Relaxed point defects in Al17O21N3 (P1)

Each is one defect in a periodic cell, named by the atoms that it adds and removes. Nearby atoms may have rearranged, and its site needn't be the most stable one. Unless it was free, the lattice is the bulk crystal's, which may come from another functional.

O in place of one Al atom (Al33N6O43, charge -4, atomic moments summing to 0.9 μB), loosely relaxed in r2SCAN:
82
Lattice="2.8381 -3.8657 -8.3717 5.5998 -7.9232 0.0009 -5.7124 -7.9225 -0.0019" pbc="T T T"
O 2.742 -17.713 -8.343
O 2.776 -13.759 -8.311
O 2.811 -5.803 -8.258
O -0.072 -13.634 -8.229
O 5.59 -13.616 -8.196
Al 1.308 -13.862 -7.033
Al 4.201 -13.868 -7.017
O -1.587 -11.873 -6.963
O 1.474 -11.911 -6.977
O 4.057 -11.9 -6.963
Al -0.034 -10.88 -7.008
Al 5.595 -10.877 -6.985
Al 1.388 -5.918 -7.03
Al 4.271 -5.933 -7.03
Al 2.751 -16.696 -6.863
O 1.336 -15.667 -6.857
O 7.138 -11.864 -6.938
Al 2.82 -8.793 -6.914
O 1.408 -7.734 -6.895
O 4.194 -15.678 -6.816
O 4.225 -7.744 -6.836
O -0.052 -13.819 -5.707
O 2.765 -13.766 -5.697
O -0.001 -5.919 -5.68
O 2.81 -5.763 -5.683
O 2.698 -9.946 -5.614
O -0.073 -9.799 -5.569
O 5.713 -9.788 -5.649
Al 0.052 -7.896 -5.638
Al 5.615 -7.932 -5.594
Al 2.808 -11.8 -5.478
O -2.741 -9.933 -5.506
Al 2.797 -3.887 -5.482
O -1.463 -11.82 -4.285
Al 2.676 -14.852 -4.158
Al 0.026 -12.822 -4.162
O 4.084 -12.019 -4.189
N 1.48 -11.76 -4.178
Al -1.373 -9.906 -4.211
O -1.373 -7.936 -4.214
N 1.285 -7.922 -4.175
O 4.314 -7.619 -4.241
Al 2.759 -6.856 -4.18
N 1.191 -15.919 -4.114
Al 6.664 -9.901 -4.058
Al 1.556 -9.821 -4.139
Al 0.027 -4.901 -4.122
N 1.509 -3.812 -4.11
O 0.046 -9.808 -2.921
O 5.133 -9.783 -2.942
Al -0.051 -7.888 -2.797
Al 5.468 -7.851 -2.836
O -0.064 -13.839 -2.658
O 2.731 -13.773 -2.66
Al 2.783 -11.779 -2.733
O -2.33 -10.046 -2.734
O 2.648 -9.949 -2.674
O -0.002 -5.996 -2.675
O 2.779 -5.82 -2.658
Al 2.712 -3.833 -2.572
O 1.342 -1.93 -2.156
O -1.491 -12.011 -1.466
Al -0.101 -10.917 -1.492
O -1.403 -4.056 -1.512
Al 0.019 -2.956 -1.478
O 1.334 -11.938 -1.435
Al -2.942 -8.886 -1.446
Al 2.826 -8.841 -1.354
N -1.379 -7.829 -1.418
N 4.303 -7.786 -1.364
O 1.355 -4.153 -1.352
Al 1.352 -13.739 -1.289
O 1.27 -7.84 -1.329
O -4.365 -7.66 -1.256
Al -1.495 -5.913 -1.322
Al 1.399 -5.916 -1.297
Al 4.162 -5.901 -1.3
O 2.75 -6.066 -0.07
Al -0.126 -15.814 -0.025
Al -0.136 -7.942 -0.038
O -2.857 -5.974 -0.038
O -0.028 -6.002 -0.014

N in place of one Al atom (Al33N7O42, charge +2), loosely relaxed in r2SCAN:
82
Lattice="2.8381 -3.8657 -8.3717 5.5998 -7.9232 0.0009 -5.7124 -7.9225 -0.0019" pbc="T T T"
Al 2.759 -11.759 -8.364
O -0.063 -9.883 -8.363
O 5.632 -9.918 -8.368
O 2.836 -9.806 -8.359
O 2.775 -17.777 -8.349
O 2.785 -13.708 -8.291
O 0.017 -13.63 -8.27
O 5.534 -13.618 -8.284
O 2.842 -5.863 -8.189
Al -1.3 -13.927 -7.157
Al 1.276 -5.944 -7.16
Al 4.181 -13.834 -7.055
Al 1.357 -13.863 -7.024
Al -0.037 -10.91 -6.954
Al 5.633 -10.901 -6.951
Al 2.729 -16.688 -6.938
O 1.33 -15.667 -6.867
O 4.142 -15.657 -6.896
O -1.597 -11.974 -6.881
O 7.18 -11.974 -6.88
O 1.5 -11.877 -6.918
O 4.074 -11.876 -6.935
Al 2.858 -8.774 -6.885
O 1.416 -7.732 -6.789
O 4.251 -7.739 -6.789
Al -0.104 -7.888 -5.793
O -0.068 -13.842 -5.692
O 2.828 -13.75 -5.665
O 0.013 -5.952 -5.689
Al -0.013 -15.809 -5.593
Al 2.782 -11.889 -5.492
Al -2.863 -11.723 -5.476
O -2.741 -9.864 -5.499
O 5.626 -9.84 -5.503
O 0.031 -9.739 -5.483
O 2.813 -9.893 -5.45
O 2.822 -6.108 -5.18
N 2.517 -6.993 -4.372
O 4.166 -11.771 -4.191
O -1.455 -11.724 -4.225
Al 1.409 -10.029 -4.152
O 4.41 -8.016 -4.182
O -1.223 -7.902 -4.207
N 1.624 -7.736 -4.16
N 1.275 -15.886 -4.125
Al 2.732 -14.801 -4.143
Al -0.018 -12.858 -4.126
N 1.492 -11.84 -4.15
Al 4.244 -9.855 -4.145
Al -4.265 -9.846 -4.107
Al -1.413 -9.836 -4.135
Al 0.101 -4.862 -4.138
N 1.584 -3.814 -4.148
O 2.795 -9.898 -2.858
O 0.039 -9.717 -2.897
Al -0.091 -15.763 -2.758
O -2.768 -9.893 -2.827
O 5.612 -9.848 -2.829
Al 2.723 -11.853 -2.656
Al -0.115 -7.798 -2.661
O 0.042 -5.958 -2.702
O -0.038 -13.879 -2.639
O 2.774 -13.766 -2.63
Al 2.783 -3.907 -2.622
O 2.804 -5.747 -2.515
O -1.446 -11.921 -1.505
O -1.447 -4.031 -1.474
O 1.366 -11.927 -1.418
Al -0.045 -10.9 -1.414
Al -2.82 -8.797 -1.369
Al 2.825 -8.771 -1.403
O 1.278 -7.806 -1.386
N 4.348 -7.839 -1.359
O 1.405 -3.965 -1.371
Al -0.033 -3.003 -1.397
Al 1.348 -13.762 -1.265
O -4.352 -7.838 -1.293
N -1.35 -7.773 -1.345
Al 4.169 -5.91 -1.303
Al 1.461 -5.803 -1.258
Al -1.502 -5.875 -1.24
Al 5.586 -7.93 -0.002

N in place of one Al atom (Al33N7O42, charge -2, atomic moments summing to 1.4 μB), loosely relaxed in r2SCAN:
82
Lattice="2.8381 -3.8657 -8.3717 5.5998 -7.9232 0.0009 -5.7124 -7.9225 -0.0019" pbc="T T T"
O 2.859 -5.8 -8.366
O 2.818 -13.73 -8.252
Al 2.781 -11.766 -8.343
O 5.631 -9.903 -8.319
O 2.852 -9.811 -8.325
O -0.041 -13.618 -8.209
O 5.623 -13.599 -8.217
Al 1.461 -5.929 -7.061
Al 1.333 -13.861 -7.004
Al 4.256 -13.838 -6.997
O -1.538 -11.792 -7.005
O 7.168 -11.816 -6.968
Al -0.011 -10.867 -7.008
Al 4.275 -5.955 -7.029
Al 2.753 -16.699 -6.903
O 1.513 -11.872 -6.926
O 4.079 -11.883 -6.913
Al 5.633 -10.91 -6.921
O 1.414 -7.769 -6.87
O 1.352 -15.669 -6.849
O 4.178 -15.673 -6.839
Al 2.872 -8.735 -6.844
O 4.304 -7.762 -6.832
O 2.882 -5.67 -5.929
O -0.045 -13.829 -5.671
O 2.823 -13.737 -5.653
Al -0.013 -7.933 -5.728
O 0.037 -5.979 -5.69
Al -0.039 -15.819 -5.565
Al -2.834 -11.855 -5.538
Al 2.788 -11.862 -5.454
O -2.779 -9.897 -5.487
O 2.798 -9.888 -5.473
O 5.643 -9.859 -5.5
O -0.06 -9.813 -5.528
Al 2.733 -14.82 -4.152
N 1.45 -11.784 -4.152
O -1.459 -11.736 -4.213
O 4.435 -8.07 -4.206
O -1.362 -7.956 -4.168
N 1.857 -6.976 -4.171
N 1.287 -15.893 -4.136
Al -0.026 -12.831 -4.137
O 4.04 -11.674 -4.146
Al -1.449 -9.867 -4.148
Al 1.388 -9.939 -4.138
Al 4.231 -9.85 -4.143
N 1.152 -8.057 -4.147
Al 0.776 -5.37 -4.114
N 1.64 -3.821 -4.138
Al 1.433 -1.954 -4.135
Al -0.12 -15.758 -2.821
O -2.796 -9.908 -2.79
O 2.78 -9.879 -2.798
O -0.062 -9.822 -2.843
O 5.629 -9.847 -2.841
O -0.031 -13.852 -2.657
O 2.782 -13.764 -2.657
Al 2.774 -11.827 -2.719
Al -0.094 -7.89 -2.673
Al -2.916 -11.808 -2.586
O 0.04 -6.002 -2.596
O 2.798 -5.668 -2.403
O -1.443 -4.041 -1.48
O -1.434 -11.895 -1.444
O 1.402 -11.921 -1.431
Al -0.018 -10.914 -1.385
Al 2.86 -8.766 -1.361
N 4.359 -7.785 -1.387
Al -0.041 -3.007 -1.446
Al 1.376 -13.751 -1.304
Al -2.836 -8.809 -1.333
O -4.336 -7.794 -1.336
N -1.336 -7.807 -1.326
O 1.289 -7.846 -1.311
Al -1.453 -5.878 -1.293
Al 4.167 -5.883 -1.279
O 1.394 -3.952 -1.349
Al 1.475 -5.786 -1.187
O -2.852 -5.989 -0.054
Al -0.113 -15.827 -0.033
O -0.04 -13.844 -0.011

N in place of one Al atom (Al33N7O42, charge -4), loosely relaxed in r2SCAN:
82
Lattice="2.8381 -3.8657 -8.3717 5.5998 -7.9232 0.0009 -5.7124 -7.9225 -0.0019" pbc="T T T"
O 2.74 -17.7 -8.345
O 2.775 -13.759 -8.312
O -0.091 -13.632 -8.252
O 5.595 -13.619 -8.198
O 2.801 -5.812 -8.238
Al 1.299 -13.857 -7.048
Al 4.204 -13.867 -7.018
O -1.599 -11.871 -6.971
O 1.466 -11.915 -6.98
O 4.059 -11.9 -6.965
Al -0.044 -10.887 -7.003
Al 5.595 -10.878 -7
Al 1.383 -5.917 -7.012
Al 4.265 -5.936 -7.031
Al 2.744 -16.687 -6.865
O 1.331 -15.657 -6.875
O 7.136 -11.869 -6.936
Al 2.821 -8.801 -6.91
O 1.409 -7.738 -6.892
O 4.191 -15.676 -6.815
O 4.221 -7.745 -6.834
O -0.056 -13.812 -5.718
O 2.772 -13.755 -5.706
O 5.722 -9.778 -5.677
O 0.001 -5.918 -5.674
O 2.818 -5.771 -5.677
O 2.702 -9.952 -5.614
O -0.086 -9.797 -5.575
Al 0.054 -7.899 -5.634
Al 5.617 -7.926 -5.59
Al 2.813 -11.803 -5.476
O -2.775 -9.925 -5.496
Al 2.81 -3.9 -5.485
O -1.444 -11.807 -4.306
Al 2.697 -14.836 -4.171
Al 0.032 -12.817 -4.168
O 4.085 -12.019 -4.18
N 1.487 -11.757 -4.175
Al -1.372 -9.908 -4.207
O -1.359 -7.936 -4.219
N 1.294 -7.932 -4.171
O 4.321 -7.634 -4.233
Al 2.767 -6.86 -4.172
N 1.222 -15.895 -4.138
Al 6.743 -9.891 -4.15
Al 1.574 -9.824 -4.13
Al 0.035 -4.883 -4.114
N 1.53 -3.821 -4.124
O 0.043 -9.813 -2.914
O -2.389 -10.023 -2.774
N 5.411 -9.759 -2.78
Al -0.049 -7.889 -2.8
Al 5.488 -7.835 -2.827
O -0.067 -13.826 -2.662
O 2.725 -13.78 -2.663
Al 2.789 -11.789 -2.73
O 2.704 -9.951 -2.688
O -0.005 -5.997 -2.674
O 2.77 -5.812 -2.658
Al 2.676 -3.819 -2.57
O 1.246 -1.95 -2.172
O -1.509 -11.984 -1.479
Al -0.099 -10.918 -1.487
Al -2.968 -8.877 -1.47
O -1.446 -4.103 -1.47
O 1.334 -11.934 -1.435
Al 2.844 -8.841 -1.358
N -1.384 -7.843 -1.423
N 4.28 -7.743 -1.354
Al -0.034 -3.033 -1.388
Al 1.342 -13.736 -1.292
O 1.268 -7.849 -1.331
O -4.391 -7.665 -1.281
Al -1.514 -5.94 -1.319
Al 1.394 -5.929 -1.299
Al 4.146 -5.877 -1.297
O 1.341 -4.165 -1.337
O 2.735 -6.044 -0.067
Al -0.139 -7.948 -0.04
Al 5.567 -7.891 -0.03
O -2.877 -5.999 -0.041
O -0.039 -6.014 -0.012

N in place of one Al atom (Al33N7O42, charge -6), loosely relaxed in r2SCAN:
82
Lattice="2.8381 -3.8657 -8.3717 5.5998 -7.9232 0.0009 -5.7124 -7.9225 -0.0019" pbc="T T T"
O 2.772 -17.761 -8.364
O -0.051 -9.881 -8.357
O 2.838 -9.804 -8.359
O 2.8 -13.72 -8.278
Al 2.731 -11.789 -8.305
O 5.564 -13.656 -8.161
O -0.091 -13.625 -8.208
O 2.839 -5.847 -8.232
Al -1.398 -13.833 -6.958
O 7.16 -11.972 -6.951
O 1.397 -11.874 -7.027
Al 1.369 -5.907 -6.991
O 1.349 -15.452 -6.95
Al 4.146 -13.879 -6.929
Al 1.324 -13.714 -6.888
O -1.576 -11.895 -6.948
O 4.032 -11.936 -6.948
Al -0.036 -10.835 -6.88
Al 5.638 -10.759 -6.868
Al 2.831 -8.739 -6.887
O 1.395 -7.702 -6.854
Al 2.601 -16.751 -6.767
O 4.253 -7.719 -6.848
O 4.15 -15.719 -6.749
O 6.831 -9.644 -6.246
O -0.072 -13.676 -5.65
O 2.401 -9.827 -5.66
Al 5.653 -8.181 -5.717
O 2.785 -13.814 -5.627
Al 0.022 -7.907 -5.584
O -0.004 -5.937 -5.627
O 2.844 -5.781 -5.638
Al -2.859 -11.79 -5.488
O -2.418 -10.013 -5.494
O -0.037 -9.786 -5.409
Al 3.36 -11.285 -5.267
N 4.852 -10.129 -5.326
Al 6.445 -10.017 -4.323
N 1.184 -15.989 -4.179
Al 2.644 -14.864 -4.161
O 4.322 -7.647 -4.195
Al 0.098 -12.775 -4.105
O -1.466 -11.817 -4.102
N 1.581 -11.724 -4.144
Al -1.434 -9.863 -4.057
Al 1.46 -9.827 -4.097
O -1.377 -7.925 -4.1
N 1.265 -7.9 -4.093
Al 2.786 -6.882 -4.142
Al 0.095 -4.945 -4.084
N 1.551 -3.832 -4.137
O 4.125 -12.187 -3.925
O -0.052 -9.823 -2.789
Al 5.526 -7.937 -2.85
Al 2.752 -11.813 -2.659
O -2.676 -9.959 -2.677
Al -0.026 -7.855 -2.717
O -0.02 -13.871 -2.632
O 2.697 -13.842 -2.575
Al -2.937 -11.78 -2.641
O 2.664 -9.947 -2.639
O 5.712 -9.813 -2.648
O 0.043 -5.969 -2.588
O 2.787 -5.81 -2.635
O -1.485 -12.001 -1.464
O 1.337 -11.97 -1.381
N -1.32 -7.802 -1.354
N 4.318 -7.825 -1.375
O -1.454 -4.071 -1.381
O 1.397 -4.035 -1.397
Al -0.037 -3.019 -1.367
Al -0.082 -10.943 -1.349
Al -2.829 -8.819 -1.313
Al 2.813 -8.839 -1.294
O -4.353 -7.816 -1.283
O 1.28 -7.829 -1.289
Al -1.506 -5.922 -1.253
Al 1.413 -5.863 -1.268
Al 4.18 -5.928 -1.283
Al 1.34 -13.796 -1.247
O 2.744 -6.072 -0.092
Al 5.575 -7.938 -0.005

N in place of one Al atom (Al33N7O42, charge +3, atomic moments summing to 0.7 μB), loosely relaxed in r2SCAN:
82
Lattice="2.8381 -3.8657 -8.3717 5.5998 -7.9232 0.0009 -5.7124 -7.9225 -0.0019" pbc="T T T"
Al 2.75 -11.757 -8.358
O -0.066 -9.89 -8.359
O 2.863 -9.813 -8.361
O 2.787 -13.698 -8.289
O 0.006 -13.622 -8.272
O 5.529 -13.633 -8.274
Al -2.849 -11.799 -8.32
O 2.84 -5.86 -8.193
Al -1.3 -13.939 -7.153
Al 1.275 -5.96 -7.156
Al 1.354 -13.864 -7.031
Al 4.174 -13.839 -7.043
Al 2.718 -16.692 -6.941
O 1.318 -15.673 -6.885
O 4.132 -15.665 -6.906
O -1.591 -11.971 -6.868
O 7.186 -11.988 -6.874
O 1.504 -11.876 -6.914
O 4.078 -11.876 -6.931
Al -0.028 -10.912 -6.947
Al 5.641 -10.931 -6.923
Al 2.857 -8.784 -6.883
O 4.254 -7.754 -6.787
O 1.417 -7.74 -6.786
Al -0.114 -7.897 -5.807
O -0.072 -13.847 -5.692
O 2.827 -13.748 -5.669
O 0.011 -5.956 -5.687
Al -0.012 -15.808 -5.596
Al 2.781 -11.888 -5.491
Al -2.87 -11.73 -5.461
O -2.752 -9.87 -5.503
O 5.621 -9.833 -5.504
O 0.026 -9.742 -5.482
O 2.81 -9.89 -5.441
O 2.843 -6.092 -5.183
N 2.515 -6.972 -4.386
Al 2.749 -14.792 -4.151
O 4.164 -11.763 -4.181
O -1.467 -11.724 -4.214
Al 1.4 -10.038 -4.16
O 4.415 -8.005 -4.154
O -1.223 -7.904 -4.214
N 1.639 -7.721 -4.162
N 1.297 -15.877 -4.148
Al -0.023 -12.852 -4.139
N 1.489 -11.845 -4.148
Al -4.261 -9.834 -4.114
Al -1.418 -9.833 -4.139
Al 4.237 -9.844 -4.141
Al 0.09 -4.865 -4.138
N 1.561 -3.801 -4.139
O 2.79 -9.897 -2.856
O 0.039 -9.71 -2.902
Al -0.026 -15.722 -2.814
O -2.78 -9.883 -2.83
O 5.583 -9.791 -2.776
Al 2.728 -11.859 -2.662
Al -0.138 -7.801 -2.665
O 0.049 -5.965 -2.705
O -0.055 -13.874 -2.63
O 2.772 -13.769 -2.626
Al 2.775 -3.89 -2.626
O 2.832 -5.738 -2.519
O -1.446 -11.876 -1.505
O -1.443 -4.036 -1.473
O 1.365 -11.92 -1.422
Al -0.034 -10.875 -1.414
Al -2.831 -8.793 -1.37
Al 2.744 -8.827 -1.396
O 1.265 -7.808 -1.398
O 1.42 -3.984 -1.356
Al -0.02 -3.024 -1.388
Al -1.493 -13.719 -1.347
Al 1.368 -13.746 -1.255
N 4.305 -7.871 -1.307
O -4.397 -7.838 -1.303
N -1.361 -7.77 -1.342
Al 1.467 -5.827 -1.292
Al -1.497 -5.875 -1.235
O 2.889 -6.186 -0.06
O -0.078 -13.923 -0.001

N in place of one Al atom (Al33N7O42, charge +1, atomic moments summing to 0.8 μB), loosely relaxed in r2SCAN:
82
Lattice="2.8381 -3.8657 -8.3717 5.5998 -7.9232 0.0009 -5.7124 -7.9225 -0.0019" pbc="T T T"
O 5.614 -9.889 -8.362
O 2.785 -13.718 -8.272
Al 2.755 -11.768 -8.346
O 2.831 -9.814 -8.349
O 2.834 -5.792 -8.325
O -0.068 -13.632 -8.197
O 5.611 -13.62 -8.209
Al 1.31 -13.869 -7.019
Al 4.218 -13.84 -7.043
O -1.55 -11.809 -6.962
O 7.147 -11.827 -6.972
Al -0.021 -10.869 -6.985
Al 5.62 -10.885 -6.965
Al 4.257 -5.959 -7.007
Al 1.431 -5.912 -7.015
Al 2.728 -16.722 -6.92
O 4.129 -15.673 -6.887
O 1.5 -11.87 -6.91
O 4.071 -11.877 -6.928
Al 2.849 -8.765 -6.861
O 1.336 -15.683 -6.84
O 1.397 -7.771 -6.789
O 4.263 -7.774 -6.819
O 2.845 -5.71 -5.869
Al -0.1 -7.896 -5.808
O -0.051 -13.866 -5.655
O 2.831 -13.749 -5.666
Al 5.661 -7.91 -5.633
O -0.003 -5.972 -5.649
Al 2.781 -11.896 -5.49
O -2.761 -9.89 -5.479
O 5.635 -9.855 -5.506
O 0.032 -9.745 -5.478
Al 2.852 -3.958 -5.512
O 2.817 -9.902 -5.428
Al 2.771 -14.794 -4.158
O 4.17 -11.788 -4.187
O -1.461 -11.735 -4.207
Al -4.254 -9.882 -4.152
Al -1.431 -9.864 -4.151
O 4.519 -8.084 -4.172
O -1.226 -7.921 -4.199
N 1.57 -3.829 -4.155
N 1.328 -15.903 -4.11
Al -0.034 -12.865 -4.126
N 1.489 -11.854 -4.145
Al 1.398 -10.05 -4.15
Al 4.266 -9.881 -4.137
N 1.594 -7.797 -4.076
N 2.522 -7.131 -4.106
Al 0.111 -4.896 -4.126
O 0.027 -9.74 -2.89
Al -0.054 -15.78 -2.765
O -2.781 -9.894 -2.816
O 2.798 -9.908 -2.84
O 5.636 -9.86 -2.839
Al 2.734 -11.856 -2.662
O 0.028 -5.99 -2.678
O -0.043 -13.886 -2.639
O 2.782 -13.769 -2.643
Al -0.139 -7.834 -2.641
Al 2.775 -3.906 -2.63
O 2.789 -5.718 -2.464
O -1.453 -11.894 -1.491
O -1.436 -4.04 -1.499
O 1.372 -11.917 -1.429
Al -0.043 -10.897 -1.4
O 1.269 -7.84 -1.359
N 4.323 -7.807 -1.393
O 1.389 -3.963 -1.391
Al -0.035 -2.992 -1.4
Al 1.354 -13.753 -1.277
Al -2.847 -8.832 -1.318
Al 2.826 -8.809 -1.349
O -4.351 -7.811 -1.328
N -1.369 -7.798 -1.322
Al 4.155 -5.87 -1.286
Al -1.492 -5.878 -1.247
Al 1.453 -5.787 -1.236
Al -0.11 -15.828 -0.007
O -0.072 -13.873 -0.017
O -2.885 -5.98 -0.022

N in place of one Al atom (Al33N7O42, charge -1, atomic moments summing to 0.7 μB), loosely relaxed in r2SCAN:
82
Lattice="2.8381 -3.8657 -8.3717 5.5998 -7.9232 0.0009 -5.7124 -7.9225 -0.0019" pbc="T T T"
Al 2.773 -11.77 -8.355
O 2.802 -13.728 -8.265
O 5.622 -9.897 -8.347
O 2.843 -9.813 -8.337
O 2.856 -5.804 -8.344
O -0.049 -13.624 -8.208
O 5.626 -13.616 -8.212
Al 1.322 -13.871 -7.015
Al 4.24 -13.846 -7.031
O -1.541 -11.792 -6.983
O 7.157 -11.828 -6.962
Al -0.016 -10.857 -6.989
Al 5.636 -10.891 -6.952
Al 4.274 -5.962 -7.018
Al 1.455 -5.915 -7.022
Al 2.745 -16.71 -6.906
O 1.349 -15.675 -6.852
O 4.166 -15.674 -6.854
O 1.511 -11.866 -6.921
O 4.082 -11.886 -6.928
Al 2.875 -8.748 -6.841
O 1.409 -7.771 -6.801
O 4.303 -7.772 -6.827
O 2.88 -5.696 -5.914
O -0.036 -13.834 -5.669
O 2.83 -13.742 -5.659
Al -0.059 -7.889 -5.73
O -0.002 -5.958 -5.653
Al -0.031 -15.819 -5.568
Al 2.793 -11.882 -5.483
O -2.758 -9.898 -5.483
O 2.847 -9.926 -5.455
O 5.65 -9.866 -5.506
O 0.006 -9.763 -5.49
Al 2.85 -3.967 -5.511
Al 2.735 -14.823 -4.153
O 4.188 -11.788 -4.185
O -1.453 -11.744 -4.215
O 4.46 -8.081 -4.201
O -1.303 -7.939 -4.188
N 2.056 -7.028 -4.157
N 1.302 -15.897 -4.134
Al -0.014 -12.844 -4.136
N 1.497 -11.809 -4.145
Al 1.426 -9.971 -4.135
Al -4.246 -9.865 -4.137
Al -1.437 -9.877 -4.144
Al 4.269 -9.848 -4.144
N 1.338 -8.003 -4.062
Al 0.154 -4.909 -4.119
N 1.59 -3.822 -4.144
O -0.013 -9.786 -2.865
Al -0.106 -15.761 -2.813
O -2.778 -9.915 -2.799
O 2.831 -9.928 -2.809
O 5.638 -9.865 -2.841
O -0.022 -13.86 -2.654
O 2.783 -13.762 -2.653
Al 2.743 -11.845 -2.665
Al -0.112 -7.841 -2.683
O 0.003 -5.971 -2.65
Al 2.772 -3.93 -2.626
O 2.796 -5.724 -2.438
O -1.448 -11.909 -1.481
O -1.436 -4.04 -1.49
O 1.38 -11.922 -1.422
Al -0.043 -10.91 -1.399
Al 2.869 -8.783 -1.356
N 4.363 -7.801 -1.386
O 1.386 -3.969 -1.373
Al -0.033 -2.993 -1.414
Al 1.362 -13.764 -1.288
Al -2.837 -8.82 -1.333
O -4.336 -7.801 -1.33
N -1.344 -7.802 -1.336
O 1.284 -7.844 -1.339
Al -1.47 -5.881 -1.268
Al 4.163 -5.898 -1.293
Al 1.468 -5.793 -1.226
Al -0.113 -15.833 -0.021
O -0.053 -13.855 -0.011
O -2.863 -5.982 -0.038

N in place of one Al atom (Al33N7O42, charge -3, atomic moments summing to 0.7 μB), loosely relaxed in r2SCAN:
82
Lattice="2.8381 -3.8657 -8.3717 5.5998 -7.9232 0.0009 -5.7124 -7.9225 -0.0019" pbc="T T T"
Al 2.781 -11.762 -8.344
O 5.629 -9.905 -8.317
O 2.848 -9.803 -8.31
O 2.815 -13.731 -8.243
O -0.038 -13.613 -8.211
O 5.62 -13.582 -8.222
Al 1.45 -5.93 -7.058
Al 1.337 -13.852 -6.998
Al 4.268 -13.832 -6.98
O -1.538 -11.786 -7.025
O 7.167 -11.805 -6.983
Al -0.017 -10.853 -7.016
Al 4.274 -5.95 -7.032
Al 2.764 -16.693 -6.897
O 1.505 -11.864 -6.929
O 4.074 -11.883 -6.908
Al 5.627 -10.918 -6.921
O 1.402 -7.766 -6.893
O 1.358 -15.664 -6.849
O 4.183 -15.665 -6.823
Al 2.863 -8.71 -6.811
O 4.309 -7.754 -6.829
O 2.88 -5.639 -5.955
O -0.043 -13.822 -5.671
Al 0.002 -7.922 -5.683
O 0.056 -5.975 -5.692
Al -0.028 -15.827 -5.564
O 2.811 -13.724 -5.648
Al -2.842 -11.838 -5.545
Al 2.777 -11.842 -5.45
O -2.797 -9.904 -5.493
O 2.799 -9.886 -5.475
O 5.653 -9.872 -5.506
O -0.111 -9.827 -5.548
Al 2.719 -14.815 -4.152
N 1.434 -11.763 -4.152
O -1.468 -11.737 -4.217
O 4.497 -8.103 -4.208
O -1.441 -7.97 -4.155
N 2.026 -7.082 -4.224
N 1.293 -15.901 -4.137
Al -0.033 -12.817 -4.141
O 4.007 -11.652 -4.141
Al -1.46 -9.86 -4.149
Al 1.374 -9.905 -4.127
Al 4.223 -9.85 -4.139
N 1.061 -8.093 -4.141
Al 1.003 -5.528 -4.098
N 1.644 -3.845 -4.134
Al 1.424 -1.976 -4.136
Al -0.108 -15.762 -2.825
O -2.813 -9.914 -2.78
O 2.782 -9.877 -2.784
O 5.636 -9.858 -2.837
O -0.107 -9.844 -2.823
O -0.03 -13.846 -2.664
O 2.773 -13.754 -2.663
Al 2.768 -11.813 -2.722
Al -0.094 -7.879 -2.706
Al -2.928 -11.797 -2.578
O 0.063 -5.997 -2.586
O 2.781 -5.655 -2.399
O -1.45 -4.04 -1.481
O -1.441 -11.903 -1.434
O 1.395 -11.916 -1.429
Al -0.029 -10.912 -1.378
Al 2.851 -8.748 -1.374
N 4.36 -7.778 -1.395
Al -0.045 -3.016 -1.45
Al 1.377 -13.745 -1.309
Al -2.829 -8.802 -1.338
O -4.335 -7.79 -1.342
N -1.331 -7.799 -1.331
O 1.288 -7.837 -1.29
Al -1.442 -5.873 -1.308
Al 4.158 -5.883 -1.283
O 1.394 -3.947 -1.327
Al 1.46 -5.787 -1.181
O -2.852 -5.988 -0.069
Al -0.116 -15.827 -0.038
O -0.038 -13.836 -0.013
O 0.018 -1.932 -0.005

N in place of one Al atom (Al33N7O42, charge -5, atomic moments summing to 0.8 μB), loosely relaxed in r2SCAN:
82
Lattice="2.8381 -3.8657 -8.3717 5.5998 -7.9232 0.0009 -5.7124 -7.9225 -0.0019" pbc="T T T"
O 2.767 -17.763 -8.355
O 2.789 -13.741 -8.257
Al 2.772 -11.782 -8.32
O -0.042 -9.901 -8.349
O 2.858 -9.814 -8.327
O 2.833 -5.837 -8.266
O 5.57 -13.713 -8.183
O -0.072 -13.599 -8.21
Al 4.194 -13.904 -6.964
Al -1.446 -13.793 -6.993
Al 1.304 -13.79 -6.981
O 7.116 -12.04 -6.999
O -1.586 -11.905 -6.961
Al 1.386 -5.963 -7
O 1.321 -15.536 -6.879
O 1.465 -11.886 -6.925
O 4.066 -11.935 -6.929
Al -0.066 -10.838 -6.868
Al 5.626 -10.766 -6.906
O 4.21 -7.635 -6.854
Al 2.92 -8.812 -6.784
O 1.443 -7.772 -6.812
Al 2.607 -16.794 -6.744
O 4.133 -15.712 -6.722
O 6.97 -9.889 -6.162
O -0.073 -13.739 -5.667
O 2.772 -13.738 -5.628
Al 0.046 -7.92 -5.569
Al 5.572 -7.898 -5.606
O -0.012 -5.96 -5.628
O 2.814 -5.746 -5.638
O -2.272 -10.003 -5.525
O 2.623 -9.983 -5.542
N 5.003 -9.739 -5.498
Al 2.761 -3.806 -5.525
Al 2.822 -11.807 -5.407
O 0.076 -9.796 -5.409
Al 6.493 -9.928 -4.321
N 1.195 -15.931 -4.164
O 4.325 -7.55 -4.166
Al 2.673 -14.865 -4.136
Al 0 -12.835 -4.08
O 4.068 -12.052 -4.084
O -1.511 -11.833 -4.096
N 1.466 -11.788 -4.092
Al 1.522 -9.838 -4.088
O -1.356 -7.926 -4.092
N 1.297 -7.915 -4.082
Al 2.759 -6.828 -4.135
Al 0.029 -4.902 -4.105
N 1.49 -3.796 -4.144
Al -1.388 -9.884 -4.04
O -0.037 -9.82 -2.776
Al 5.53 -7.913 -2.812
Al -2.953 -11.769 -2.662
Al 2.761 -11.807 -2.671
O -2.69 -9.94 -2.705
O 5.683 -9.786 -2.687
Al -0.008 -7.85 -2.715
O -0.032 -13.874 -2.594
O 2.731 -13.824 -2.585
O 2.661 -9.966 -2.632
O 0.025 -5.948 -2.605
O 2.771 -5.78 -2.628
O -1.484 -11.978 -1.462
O 1.36 -11.977 -1.362
Al -0.058 -10.956 -1.361
N 4.298 -7.813 -1.377
O -1.434 -4.071 -1.432
O 1.4 -4.006 -1.402
Al -0.034 -3.001 -1.394
Al 2.818 -8.853 -1.298
Al -2.824 -8.805 -1.334
O -4.358 -7.815 -1.292
N -1.307 -7.798 -1.332
O 1.292 -7.823 -1.278
Al 4.174 -5.909 -1.274
Al 1.415 -5.827 -1.263
Al 1.347 -13.792 -1.236
Al -1.491 -5.911 -1.235
O 2.752 -6.033 -0.084
Al 5.546 -7.942 -0.016
